Relaxed crystal structures

Ba4In2Te2Se5 (P4/mbm), relaxed in r2SCAN+rVV10:
{"group": "P4/mbm", "cell": {"a": 8.605, "c": 11.338}, "sites": [["Ba", "4e", 0, 0, 0.2867], ["Ba", "4g", 0.155, 0.655, 0], ["In", "4f", 0, 0.5, 0.345], ["Te", "4h", 0.1815, 0.6815, 0.5], ["Se", "2a", 0, 0, 0], ["Se", "8k", 0.3408, 0.8408, 0.1977]]}

InAlTe2 (I4/mcm), relaxed in r2SCAN+rVV10:
{"group": "I4/mcm", "cell": {"a": 8.495, "c": 6.717}, "sites": [["In", "4a", 0, 0, 0.25], ["Al", "4b", 0, 0.5, 0.25], ["Te", "8h", 0.1695, 0.6695, 0]]}

Au2InAlTe4 (I-4), relaxed in r2SCAN+rVV10:
{"group": "I-4", "cell": {"a": 6.312, "c": 12.502}, "sites": [["Au", "2a", 0, 0, 0], ["Au", "2c", 0, 0.5, 0.25], ["In", "2b", 0, 0, 0.5], ["Al", "2d", 0, 0.5, 0.75], ["Te", "8g", 0.2502, 0.2375, 0.1306]]}

AgInTe2 (Pna21), relaxed in r2SCAN+rVV10:
{"group": "Pna2_1", "cell": {"a": 7.846, "b": 9.113, "c": 7.486}, "sites": [["In", "4a", 0.0784, 0.1264, 0], ["Ag", "4a", 0.091, 0.6238, 0.0039], ["Te", "4a", 0.0781, 0.1294, 0.3755], ["Te", "4a", 0.0846, 0.6204, 0.3744]]}

AgCuInGaTe4 (I-4), relaxed in r2SCAN+rVV10:
{"group": "I-4", "cell": {"a": 6.256, "c": 12.25}, "sites": [["Cu", "2a", 0, 0, 0], ["Ag", "2c", 0, 0.5, 0.25], ["In", "2b", 0, 0, 0.5], ["Ga", "2d", 0, 0.5, 0.75], ["Te", "8g", 0.2419, 0.2241, 0.1245]]}

AgAuInAlTe4 (I-4), relaxed in r2SCAN+rVV10:
{"group": "I-4", "cell": {"a": 6.375, "c": 12.388}, "sites": [["Au", "2a", 0, 0, 0], ["Ag", "2c", 0, 0.5, 0.25], ["In", "2b", 0, 0, 0.5], ["Al", "2d", 0, 0.5, 0.75], ["Te", "8g", 0.2543, 0.2352, 0.1297]]}

Ag3AuIn2Ga2Te8 (P-4), relaxed in r2SCAN+rVV10:
{"group": "P-4", "cell": {"a": 6.38, "c": 12.422}, "sites": [["Au", "1a", 0, 0, 0], ["Ag", "1d", 0.5, 0.5, 0.5], ["Ag", "2g", 0, 0.5, 0.2501], ["In", "1b", 0, 0, 0.5], ["In", "1c", 0.5, 0.5, 0], ["Ga", "2g", 0, 0.5, 0.7518], ["Te", "4h", 0.253, 0.2359, 0.1288], ["Te", "4h", 0.7572, 0.7365, 0.6308]]}

Ag3AuIn2Ga2Te8 (P2), relaxed in r2SCAN+rVV10:
{"group": "P2", "cell": {"a": 6.356, "b": 12.439, "c": 6.397, "beta": 90.03}, "sites": [["Au", "1a", 0, 0, 0], ["In", "1d", 0.5, 0.0028, 0.5], ["Ag", "1c", 0.5, 0.2632, 0], ["In", "1b", 0, 0.261, 0.5], ["Ag", "1d", 0.5, 0.513, 0.5], ["Ga", "1a", 0, 0.513, 0], ["Ag", "1b", 0, 0.7514, 0.5], ["Ga", "1c", 0.5, 0.7537, 0], ["Te", "2e", 0.2477, 0.1307, 0.2417], ["Te", "2e", 0.7575, 0.3932, 0.2401], ["Te", "2e", 0.2508, 0.633, 0.2327], ["Te", "2e", 0.7462, 0.8729, 0.2386]]}
